Relaxed structures from a DFT study of the etch step (*O)2SiF2 + CH3F(g) → (*O)SiF3 + *OCH3 (CH3F breaking the Si-O back bond; once the site has reacted with 1 HF) on α-cristobalite SiO2(101) with 4.9 F per nm²

They can include metastable forms, forms that only their symmetry keeps from distorting, and reference structures, such as a clean host or a free molecule. Many lattices were held, and may come from another functional. Learned potentials proposed many of the starting structures, and made any amorphous part.

A slab (1 C, 10 F, 12 H, 56 O and 32 Si atoms), relaxed in r2SCAN+rVV10 with the first 40 atoms held:
111
Lattice="12.8567 0 0 -2.0524 12.6918 0 0 0 25" pbc="T T F"
H 7.08 2.814 6
H 3.353 5.987 6
H -0.375 9.16 6
H 8.755 12.333 6
H 1.73 0.184 6.474
H 10.859 3.357 6.474
H 7.132 6.53 6.474
H 3.405 9.703 6.474
O 5.86 1.102 7.332
O 2.133 4.275 7.332
O 11.262 7.448 7.332
O 7.535 10.621 7.332
Si 6.589 2.542 7.355
Si 2.862 5.715 7.355
Si -0.866 8.888 7.355
Si 8.264 12.061 7.355
Si 2.254 0.295 7.843
O 9.267 0.518 7.774
Si 11.383 3.467 7.843
O 5.539 3.691 7.774
Si 7.656 6.64 7.843
O 1.812 6.864 7.774
Si 3.929 9.813 7.843
O 10.941 10.037 7.774
O 0 2.816 7.898
O 9.129 5.989 7.898
O 5.402 9.162 7.898
O 1.675 12.335 7.898
Si 5.232 0.017 8.345
O 2.383 1.84 8.29
Si 1.505 3.19 8.345
O 11.512 5.013 8.29
Si 10.634 6.363 8.345
O 7.785 8.186 8.29
Si 6.907 9.536 8.345
O 4.058 11.358 8.29
O 7.806 2.577 8.414
O 4.078 5.75 8.414
O 0.351 8.923 8.414
O 9.481 12.096 8.414
Si 5.377 4.89 8.848
Si 1.651 8.065 8.844
Si 10.78 11.24 8.842
Si 9.096 1.711 8.855
O 10.405 2.668 8.868
O 6.682 5.844 8.867
O 2.954 9.027 8.875
O -0.772 12.195 8.867
O 5.249 0.658 9.83
O 1.545 3.871 9.808
O 10.664 6.995 9.834
O 6.939 10.163 9.828
O 8.871 1.102 10.337
O 5.179 4.289 10.334
O 1.462 7.468 10.33
O 10.599 10.644 10.329
Si 4.755 0.443 11.348
O 0.438 2.1 11.336
Si 1.053 3.587 11.314
O 9.449 5.253 11.349
Si 10.147 6.71 11.337
O 5.839 8.283 11.276
Si 6.406 9.807 11.314
H 4.344 10.636 11.52
O 2.116 11.62 11.453
O 11.129 0.659 11.604
O 3.559 1.485 11.719
Si 9.623 1.228 11.756
O 7.319 3.751 11.815
Si 5.832 4.368 11.815
O -0.044 4.684 11.755
O 3.596 6.958 11.823
Si 2.118 7.602 11.803
O 9.081 7.838 11.776
O -0.111 10.164 11.808
Si -1.606 10.782 11.801
O 5.247 10.818 11.797
Si 12.572 0.983 12.234
O 9.709 2.778 12.213
O 2.27 9.157 12.231
O 5.998 0.701 12.329
O 2.302 3.715 12.327
Si 8.814 4.11 12.288
O 5.94 5.894 12.326
Si 5.11 7.266 12.29
O 7.661 9.967 12.326
Si 1.375 10.493 12.33
O -1.463 12.328 12.254
O 11.391 6.783 12.366
Si 3.5 2.728 12.756
O 4.889 3.532 12.819
Si -0.18 5.914 12.796
O 1.148 6.824 12.826
Si 8.942 9.096 12.783
O 10.297 9.964 12.805
O 8.899 0.352 12.903
C 5.934 0.431 13.736
F 12.427 1.546 13.698
F 5.101 7.903 13.729
F 8.804 4.633 13.772
F 1.318 10.974 13.828
H 4.258 12.117 13.927
H 4.916 0.507 14.127
H 6.554 1.168 14.25
F 3.193 2.184 14.199
F -0.401 5.354 14.244
F 8.695 8.575 14.242
Si 7.196 12.379 14.316
F 8.697 11.911 14.353
F 6.289 11.143 14.623
F 9.034 0.735 15.46

A slab (1 C, 10 F, 12 H, 56 O and 32 Si atoms), relaxed in r2SCAN+rVV10 with the first 40 atoms held:
111
Lattice="12.8567 0 0 -2.0524 12.6918 0 0 0 25" pbc="T T F"
H 7.08 2.814 6
H 3.353 5.987 6
H -0.375 9.16 6
H 8.755 12.333 6
H 1.73 0.184 6.474
H 10.859 3.357 6.474
H 7.132 6.53 6.474
H 3.405 9.703 6.474
O 5.86 1.102 7.332
O 2.133 4.275 7.332
O 11.262 7.448 7.332
O 7.535 10.621 7.332
Si 6.589 2.542 7.355
Si 2.862 5.715 7.355
Si -0.866 8.888 7.355
Si 8.264 12.061 7.355
Si 2.254 0.294 7.843
O 9.266 0.518 7.774
Si 11.383 3.467 7.843
O 5.539 3.691 7.774
Si 7.656 6.64 7.843
O 1.812 6.864 7.774
Si 3.929 9.813 7.843
O 10.942 10.037 7.774
O 0 2.816 7.898
O 9.129 5.989 7.898
O 5.402 9.162 7.898
O 1.675 12.335 7.898
Si 5.232 0.017 8.345
O 2.383 1.84 8.29
Si 1.505 3.19 8.345
O 11.512 5.013 8.29
Si 10.634 6.363 8.345
O 7.785 8.186 8.29
Si 6.907 9.536 8.345
O 4.058 11.358 8.29
O 7.806 2.577 8.414
O 4.078 5.75 8.414
O 0.351 8.923 8.414
O 9.48 12.096 8.414
Si 9.098 1.713 8.849
Si 5.377 4.892 8.847
Si 1.651 8.065 8.844
Si 10.779 11.239 8.845
O 10.406 2.669 8.872
O 6.683 5.844 8.869
O 2.953 9.022 8.867
O -0.775 12.196 8.868
O 5.255 0.655 9.833
O 1.546 3.871 9.808
O 10.662 6.997 9.833
O 6.955 10.18 9.822
O 8.883 1.105 10.338
O 5.181 4.292 10.335
O 1.462 7.46 10.327
O 10.59 10.643 10.331
Si 4.723 0.39 11.331
Si 1.078 3.59 11.321
Si 10.155 6.716 11.339
O 5.814 8.344 11.295
Si 6.389 9.86 11.305
O 0.49 2.091 11.358
O 9.47 5.253 11.36
O 1.946 11.638 11.365
O 11.157 0.683 11.609
Si 9.65 1.24 11.749
O 5.157 10.797 11.713
O 3.628 1.507 11.769
O 7.329 3.768 11.805
Si 5.847 4.404 11.807
O -0.033 4.666 11.773
O 3.599 6.964 11.822
Si 2.119 7.607 11.799
O 9.082 7.837 11.777
O -0.152 10.098 11.84
Si -1.622 10.762 11.81
H 5.187 11.757 11.838
Si 12.607 0.977 12.243
O 9.705 2.776 12.24
O 2.248 9.156 12.228
O 6.011 0.493 12.31
O 2.342 3.736 12.315
Si 8.82 4.119 12.296
O 5.96 5.937 12.289
Si 5.106 7.299 12.288
O 7.649 9.982 12.326
Si 1.345 10.48 12.301
O -1.453 12.309 12.256
O 11.406 6.786 12.359
Si 3.539 2.766 12.777
O 4.928 3.57 12.837
Si -0.171 5.913 12.798
O 1.162 6.811 12.824
Si 8.917 9.095 12.783
O 10.263 9.975 12.819
O 8.904 0.319 12.861
C 5.882 0.376 13.741
F 12.455 1.531 13.711
F 5.096 7.892 13.746
F 8.797 4.639 13.782
F 1.331 11.003 13.791
H 4.151 12.072 14.049
H 4.852 0.524 14.073
H 6.512 1.14 14.201
F 3.221 2.249 14.228
F -0.406 5.364 14.249
F 8.658 8.565 14.238
Si 7.201 12.407 14.31
F 8.698 11.943 14.381
F 6.276 11.191 14.636
F 9.024 0.812 15.403
